Relaxed structures from a DFT study of octafluorocyclobutane adsorbed on 4H-SiC(0001), with one OH on each top Si atom

They can include metastable forms and reference structures, such as a clean host or a free molecule. Learned potentials proposed many of the starting structures, and made any amorphous part.

A slab (C52F8H24O12Si48), relaxed in r2SCAN+rVV10 with the first 36 atoms held:
144
Lattice="10.6518 0 0 -5.3259 9.2248 0 0 0 32" pbc="T T F"
H 0 0 5
H 5.326 0 5
H 2.663 1.538 5
H 7.989 1.538 5
H 0 3.075 5
H 5.326 3.075 5
H -2.663 4.613 5
H 2.663 4.613 5
H 0 6.15 5
H 5.326 6.15 5
H -2.663 7.688 5
H 2.663 7.688 5
C 0 0 6.098
C 5.326 0 6.098
C 2.663 1.537 6.098
C 7.989 1.537 6.098
C 0 3.075 6.098
C 5.326 3.075 6.098
C -2.663 4.612 6.098
C 2.663 4.612 6.098
C 0 6.15 6.098
C 5.326 6.15 6.098
C -2.663 7.687 6.098
C 2.663 7.687 6.098
Si 3.551 0 6.729
Si 8.877 0 6.729
Si 0.888 1.537 6.729
Si 6.213 1.537 6.729
Si -1.775 3.075 6.729
Si 3.551 3.075 6.729
Si 0.888 4.612 6.729
Si 6.213 4.612 6.729
Si -1.775 6.15 6.729
Si 3.551 6.15 6.729
Si -4.438 7.687 6.729
Si 0.888 7.687 6.729
C 3.551 0.002 8.617
C 8.877 0.001 8.617
C 0.888 1.536 8.617
C 6.214 1.536 8.617
C -1.774 3.076 8.617
C 3.551 3.076 8.617
C 0.888 4.611 8.617
C 6.214 4.611 8.617
C -1.774 6.151 8.617
C 3.551 6.151 8.617
C -4.438 7.686 8.617
C 0.888 7.686 8.617
Si 2.664 1.539 9.246
Si 7.99 1.539 9.246
Si 0.001 3.073 9.246
Si 5.327 3.073 9.246
Si -2.662 4.614 9.246
Si 2.664 4.614 9.246
Si 0.001 6.148 9.246
Si 5.327 6.149 9.245
Si -2.662 7.689 9.246
Si 2.664 7.689 9.246
Si -5.325 9.223 9.246
Si 0.001 9.223 9.246
C 2.664 1.542 11.129
C 7.99 1.542 11.129
C 0.001 3.071 11.129
C 5.327 3.071 11.129
C -2.662 4.617 11.129
C 2.664 4.618 11.13
C 0.001 6.146 11.13
C 5.327 6.146 11.128
C -2.662 7.692 11.129
C 2.664 7.692 11.13
C 0.002 9.221 11.129
C 5.327 9.221 11.129
Si 1.776 0.007 11.763
Si 7.103 0.007 11.764
Si 4.44 1.531 11.764
Si 9.766 1.532 11.764
Si 1.777 3.082 11.764
Si 7.103 3.082 11.764
Si -0.886 4.606 11.763
Si 4.44 4.606 11.763
Si -3.549 6.157 11.762
Si 1.776 6.157 11.766
Si -0.886 7.682 11.764
Si 4.44 7.681 11.764
C 1.782 0.018 13.654
C 7.109 0.018 13.656
C 4.445 1.521 13.656
C 9.772 1.521 13.657
C 1.783 3.092 13.656
C 7.109 3.092 13.655
C -0.88 4.596 13.654
C 4.447 4.596 13.653
C -3.543 6.167 13.653
C 1.782 6.167 13.661
C -0.881 7.672 13.655
C 4.446 7.67 13.655
Si 2.677 1.557 14.265
Si 8.003 1.558 14.266
Si 0.014 3.056 14.265
Si 5.34 3.056 14.264
Si -2.65 4.633 14.262
Si 2.679 4.631 14.263
Si 0.012 6.132 14.266
Si 5.341 6.131 14.264
Si -2.65 7.708 14.263
Si 2.678 7.708 14.265
Si -5.312 9.205 14.265
Si 0.014 9.206 14.264
O 2.779 1.631 15.914
O 8.105 1.636 15.915
O 0.12 2.985 15.914
O 5.444 2.979 15.913
O -2.541 4.711 15.911
O 2.802 4.698 15.909
O 0.079 6.05 15.918
O 5.446 6.054 15.912
O -2.553 7.782 15.91
O 2.788 7.782 15.913
O -5.208 9.129 15.913
O 0.12 9.128 15.912
H 1.979 1.996 16.325
H 7.305 2.001 16.324
H -0.681 2.628 16.33
H 4.643 2.619 16.324
H 7.32 5.088 16.326
H -0.733 5.658 16.283
H 4.649 5.684 16.323
H -3.349 8.152 16.321
H 1.997 8.153 16.334
H -0.674 8.76 16.329
H 4.647 8.757 16.323
H 2.006 5.028 16.351
F -0.822 7.619 18.349
F -0.798 4.96 18.52
F 1.395 5.008 18.451
F 1.363 7.682 18.548
C 0.304 5.54 19.008
C 0.235 7.112 18.983
C 0.337 5.569 20.58
C 0.109 7.125 20.552
F -1.112 7.477 20.969
F 1.531 5.229 21.078
F -0.628 4.869 21.176
F 1.038 7.841 21.186

A slab (C52F8H24O12Si48), relaxed in r2SCAN+rVV10 with the first 36 atoms held:
144
Lattice="10.6518 0 0 -5.3259 9.2248 0 0 0 32" pbc="T T F"
H 0 0 5
H 5.326 0 5
H 2.663 1.538 5
H 7.989 1.538 5
H 0 3.075 5
H 5.326 3.075 5
H -2.663 4.613 5
H 2.663 4.613 5
H 0 6.15 5
H 5.326 6.15 5
H -2.663 7.688 5
H 2.663 7.688 5
C 0 0 6.098
C 5.326 0 6.098
C 2.663 1.537 6.098
C 7.989 1.537 6.098
C 0 3.075 6.098
C 5.326 3.075 6.098
C -2.663 4.612 6.098
C 2.663 4.612 6.098
C 0 6.15 6.098
C 5.326 6.15 6.098
C -2.663 7.687 6.098
C 2.663 7.687 6.098
Si 3.551 0 6.729
Si 8.877 0 6.729
Si 0.888 1.537 6.729
Si 6.213 1.537 6.729
Si -1.775 3.075 6.729
Si 3.551 3.075 6.729
Si 0.888 4.612 6.729
Si 6.213 4.612 6.729
Si -1.775 6.15 6.729
Si 3.551 6.15 6.729
Si -4.438 7.687 6.729
Si 0.888 7.687 6.729
C 3.551 0.001 8.617
C 8.877 0.001 8.617
C 0.888 1.536 8.617
C 6.213 1.536 8.617
C -1.775 3.076 8.617
C 3.55 3.076 8.617
C 0.888 4.611 8.617
C 6.213 4.611 8.617
C -1.776 6.151 8.617
C 3.551 6.151 8.617
C -4.438 7.686 8.617
C 0.888 7.686 8.617
Si 2.663 1.539 9.246
Si 7.989 1.539 9.246
Si 0 3.073 9.246
Si 5.326 3.073 9.246
Si -2.663 4.614 9.246
Si 2.663 4.614 9.246
Si 0 6.148 9.246
Si 5.326 6.148 9.246
Si -2.663 7.689 9.247
Si 2.663 7.689 9.246
Si -5.326 9.223 9.246
Si 0 9.223 9.246
C 2.663 1.542 11.13
C 7.989 1.542 11.129
C 0 3.07 11.129
C 5.326 3.07 11.129
C -2.663 4.617 11.129
C 2.663 4.617 11.128
C -0.001 6.145 11.129
C 5.326 6.145 11.129
C -2.664 7.692 11.131
C 2.663 7.692 11.129
C 0 9.22 11.129
C 5.326 9.22 11.13
Si 1.774 0.007 11.767
Si 7.101 0.006 11.763
Si 4.439 1.531 11.763
Si 9.764 1.531 11.764
Si 1.775 3.082 11.763
Si 7.101 3.082 11.764
Si -0.888 4.606 11.764
Si 4.438 4.606 11.764
Si -3.551 6.156 11.764
Si 1.775 6.156 11.763
Si -0.888 7.681 11.765
Si 4.438 7.681 11.762
C 1.779 0.018 13.662
C 7.106 0.017 13.655
C 4.445 1.52 13.654
C 9.769 1.521 13.655
C 1.781 3.092 13.654
C 7.106 3.092 13.655
C -0.883 4.595 13.657
C 4.443 4.595 13.655
C -3.546 6.167 13.656
C 1.779 6.166 13.654
C -0.883 7.671 13.657
C 4.443 7.669 13.653
Si 2.677 1.559 14.263
Si 8 1.558 14.265
Si 0.013 3.055 14.264
Si 5.338 3.055 14.264
Si -2.651 4.631 14.265
Si 2.675 4.632 14.264
Si 0.012 6.13 14.265
Si 5.337 6.13 14.264
Si -2.651 7.706 14.267
Si 2.674 7.705 14.259
Si 0.012 9.206 14.265
Si 5.334 9.205 14.265
O 2.79 1.641 15.91
O 8.1 1.634 15.913
O 0.125 2.976 15.911
O 5.441 2.98 15.913
O -2.547 4.706 15.914
O 2.778 4.709 15.913
O 0.116 6.053 15.914
O 5.442 6.058 15.913
O -2.544 7.776 15.916
O 2.783 7.776 15.907
O -5.254 9.117 15.918
O 0.117 9.131 15.914
H 1.997 2.007 16.331
H 7.302 2.004 16.322
H -0.669 2.616 16.335
H 4.642 2.612 16.322
H 1.978 5.074 16.324
H 7.306 5.071 16.327
H -0.682 5.687 16.325
H 4.644 5.696 16.328
H -3.349 8.109 16.34
H 1.996 8.157 16.328
H 4.598 8.696 16.278
H -0.682 8.768 16.327
F 1.729 0.606 18.394
F 3.731 9.097 18.354
F -0.648 1.836 18.604
F 6.097 7.87 18.596
C 9.992 0.56 19.008
C -4.55 9.141 19.019
C 0.799 0.027 20.588
C 9.933 0.428 20.573
F 1.583 1.027 21.01
F 3.813 8.649 20.965
F 9.625 1.543 21.233
F -4.234 8.128 21.241

A slab (C52F8H24O12Si48), relaxed in r2SCAN+rVV10 with the first 36 atoms held:
144
Lattice="10.6518 0 0 -5.3259 9.2248 0 0 0 32" pbc="T T F"
H 0 0 5
H 5.326 0 5
H 2.663 1.538 5
H 7.989 1.538 5
H 0 3.075 5
H 5.326 3.075 5
H -2.663 4.613 5
H 2.663 4.613 5
H 0 6.15 5
H 5.326 6.15 5
H -2.663 7.688 5
H 2.663 7.688 5
C 0 0 6.098
C 5.326 0 6.098
C 2.663 1.537 6.098
C 7.989 1.537 6.098
C 0 3.075 6.098
C 5.326 3.075 6.098
C -2.663 4.612 6.098
C 2.663 4.612 6.098
C 0 6.15 6.098
C 5.326 6.15 6.098
C -2.663 7.687 6.098
C 2.663 7.687 6.098
Si 3.551 0 6.729
Si 8.877 0 6.729
Si 0.888 1.537 6.729
Si 6.213 1.537 6.729
Si -1.775 3.075 6.729
Si 3.551 3.075 6.729
Si 0.888 4.612 6.729
Si 6.213 4.612 6.729
Si -1.775 6.15 6.729
Si 3.551 6.15 6.729
Si -4.438 7.687 6.729
Si 0.888 7.687 6.729
C 3.55 0.001 8.617
C 8.877 0.001 8.617
C 0.888 1.536 8.617
C 6.213 1.536 8.617
C -1.776 3.076 8.617
C 3.55 3.076 8.617
C 0.888 4.611 8.617
C 6.213 4.611 8.617
C -1.775 6.151 8.617
C 3.55 6.151 8.617
C 0.888 7.686 8.617
C 6.213 7.686 8.617
Si 2.663 1.539 9.246
Si 7.989 1.539 9.246
Si 0 3.073 9.246
Si 5.325 3.073 9.246
Si -2.663 4.614 9.246
Si 2.663 4.614 9.246
Si 0 6.148 9.246
Si 5.326 6.148 9.247
Si -2.663 7.689 9.246
Si 2.663 7.689 9.246
Si 0 9.223 9.246
Si 5.326 9.223 9.246
C 2.663 1.542 11.129
C 7.988 1.542 11.129
C -0.001 3.07 11.129
C 5.325 3.07 11.13
C -2.664 4.617 11.129
C 2.663 4.617 11.129
C 0 6.146 11.129
C 5.325 6.145 11.13
C -2.664 7.691 11.129
C 2.663 7.692 11.13
C 0 9.22 11.129
C 5.325 9.22 11.13
Si 1.775 0.006 11.764
Si 7.101 0.006 11.764
Si 4.438 1.531 11.764
Si 9.764 1.531 11.764
Si 1.775 3.081 11.764
Si 7.101 3.081 11.763
Si -0.888 4.606 11.763
Si 4.438 4.606 11.765
Si -3.551 6.156 11.765
Si 1.775 6.156 11.764
Si -0.889 7.681 11.764
Si 4.438 7.681 11.765
C 1.78 0.017 13.656
C 7.106 0.017 13.656
C 4.443 1.52 13.656
C 9.769 1.52 13.655
C 1.78 3.091 13.655
C 7.107 3.092 13.654
C -0.883 4.596 13.654
C 4.442 4.595 13.659
C -3.547 6.166 13.657
C 1.78 6.166 13.655
C -0.884 7.671 13.655
C 4.443 7.67 13.657
Si 2.674 1.557 14.266
Si 8.001 1.557 14.264
Si 0.011 3.056 14.264
Si 5.339 3.055 14.263
Si -2.651 4.631 14.265
Si 2.672 4.63 14.265
Si 0.011 6.131 14.261
Si 5.337 6.13 14.268
Si -2.652 7.707 14.265
Si 2.674 7.706 14.265
Si -5.314 9.206 14.265
Si 0.011 9.205 14.266
O 2.778 1.631 15.914
O 8.104 1.633 15.913
O 0.108 2.982 15.911
O 5.452 2.98 15.91
O -2.547 4.707 15.914
O 2.754 4.709 15.917
O 0.117 6.061 15.909
O 5.444 6.059 15.917
O -2.548 7.783 15.914
O 2.776 7.777 15.915
O -5.21 9.133 15.914
O 0.115 9.129 15.914
H 1.973 1.974 16.332
H 7.305 2.003 16.322
H -0.688 2.608 16.321
H 4.659 2.618 16.334
H 1.966 5.129 16.3
H 7.306 5.076 16.324
H -0.669 5.679 16.327
H 4.644 5.711 16.341
H -3.346 8.15 16.326
H 1.978 8.143 16.327
H -0.684 8.764 16.326
H 4.643 8.768 16.328
F 1.15 4.858 18.355
F 4.038 3.071 18.463
F 1.402 2.693 18.628
F 3.796 5.24 18.703
C 1.794 3.908 19.034
C 3.361 4.034 19.088
C 1.741 4.056 20.597
C 3.301 3.894 20.653
F 1.349 5.281 20.971
F 3.666 2.672 21.061
F 1.037 3.129 21.243
F 3.957 4.825 21.343

A slab (C52F8H24O12Si48), relaxed in r2SCAN+rVV10 with the first 36 atoms held:
144
Lattice="10.6518 0 0 -5.3259 9.2248 0 0 0 32" pbc="T T F"
H 0 0 5
H 5.326 0 5
H 2.663 1.538 5
H 7.989 1.538 5
H 0 3.075 5
H 5.326 3.075 5
H -2.663 4.613 5
H 2.663 4.613 5
H 0 6.15 5
H 5.326 6.15 5
H -2.663 7.688 5
H 2.663 7.688 5
C 0 0 6.098
C 5.326 0 6.098
C 2.663 1.537 6.098
C 7.989 1.537 6.098
C 0 3.075 6.098
C 5.326 3.075 6.098
C -2.663 4.612 6.098
C 2.663 4.612 6.098
C 0 6.15 6.098
C 5.326 6.15 6.098
C -2.663 7.687 6.098
C 2.663 7.687 6.098
Si 3.551 0 6.729
Si 8.877 0 6.729
Si 0.888 1.537 6.729
Si 6.213 1.537 6.729
Si -1.775 3.075 6.729
Si 3.551 3.075 6.729
Si 0.888 4.612 6.729
Si 6.213 4.612 6.729
Si -1.775 6.15 6.729
Si 3.551 6.15 6.729
Si -4.438 7.687 6.729
Si 0.888 7.687 6.729
C 3.551 0.001 8.617
C 8.877 0.001 8.617
C 0.888 1.536 8.617
C 6.214 1.536 8.617
C -1.775 3.076 8.617
C 3.551 3.076 8.617
C 0.888 4.611 8.617
C 6.214 4.611 8.617
C -1.775 6.151 8.617
C 3.551 6.151 8.617
C -4.438 7.686 8.617
C 0.888 7.686 8.617
Si 2.663 1.539 9.246
Si 7.989 1.539 9.246
Si 0 3.073 9.246
Si 5.326 3.073 9.246
Si -2.663 4.614 9.245
Si 2.663 4.614 9.246
Si 0 6.148 9.246
Si 5.326 6.148 9.246
Si -2.663 7.689 9.246
Si 2.663 7.689 9.246
Si -5.326 9.223 9.246
Si 0 9.223 9.246
C 2.663 1.542 11.128
C 7.989 1.542 11.129
C 0 3.07 11.128
C 5.326 3.07 11.129
C -2.663 4.617 11.129
C 2.663 4.617 11.13
C 0 6.145 11.129
C 5.326 6.146 11.129
C -2.663 7.692 11.129
C 2.663 7.692 11.13
C 0 9.22 11.129
C 5.326 9.22 11.129
Si 1.775 0.007 11.763
Si 7.101 0.007 11.764
Si 4.438 1.531 11.764
Si 9.764 1.531 11.764
Si 1.775 3.081 11.763
Si 7.101 3.082 11.764
Si -0.887 4.606 11.762
Si 4.439 4.606 11.763
Si -3.55 6.157 11.763
Si 1.775 6.156 11.766
Si -0.888 7.681 11.763
Si 4.438 7.681 11.764
C 1.78 0.018 13.654
C 7.107 0.018 13.655
C 4.444 1.521 13.655
C 9.77 1.521 13.656
C 1.781 3.092 13.654
C 7.107 3.092 13.656
C -0.882 4.595 13.653
C 4.445 4.596 13.654
C -3.545 6.167 13.655
C 1.781 6.167 13.66
C -0.882 7.671 13.654
C 4.444 7.67 13.656
Si 2.675 1.557 14.264
Si 8.001 1.557 14.265
Si 0.013 3.055 14.263
Si 5.338 3.055 14.265
Si -2.65 4.633 14.262
Si 2.677 4.63 14.264
Si 0.011 6.131 14.264
Si 5.339 6.13 14.265
Si -2.651 7.708 14.264
Si 2.675 7.709 14.267
Si -5.314 9.205 14.265
Si 0.012 9.206 14.263
O 2.777 1.631 15.913
O 8.103 1.634 15.914
O 0.122 2.983 15.912
O 5.442 2.978 15.913
O -2.538 4.712 15.912
O 2.795 4.695 15.91
O 0.079 6.045 15.916
O 5.443 6.053 15.913
O -2.551 7.784 15.911
O 2.776 7.789 15.915
O -5.211 9.13 15.913
O 0.118 9.129 15.911
H 1.979 1.999 16.323
H 7.301 1.996 16.324
H -0.676 2.627 16.332
H 4.642 2.615 16.324
H 2.001 5.037 16.347
H 7.324 5.092 16.328
H -0.735 5.65 16.274
H 4.647 5.681 16.325
H -3.348 8.155 16.322
H 1.987 8.177 16.325
H -0.672 8.753 16.33
H 4.642 8.761 16.323
F 1.999 5.973 18.414
F -1.376 6.552 18.45
F 0.935 7.89 18.496
F -0.301 4.649 18.612
C -0.371 5.911 19.05
C 1.014 6.656 19.003
C -0.374 6.021 20.619
C 1.071 6.64 20.576
F 2.007 5.815 21.055
F -1.294 6.876 21.078
F 1.183 7.842 21.143
F -0.466 4.857 21.262
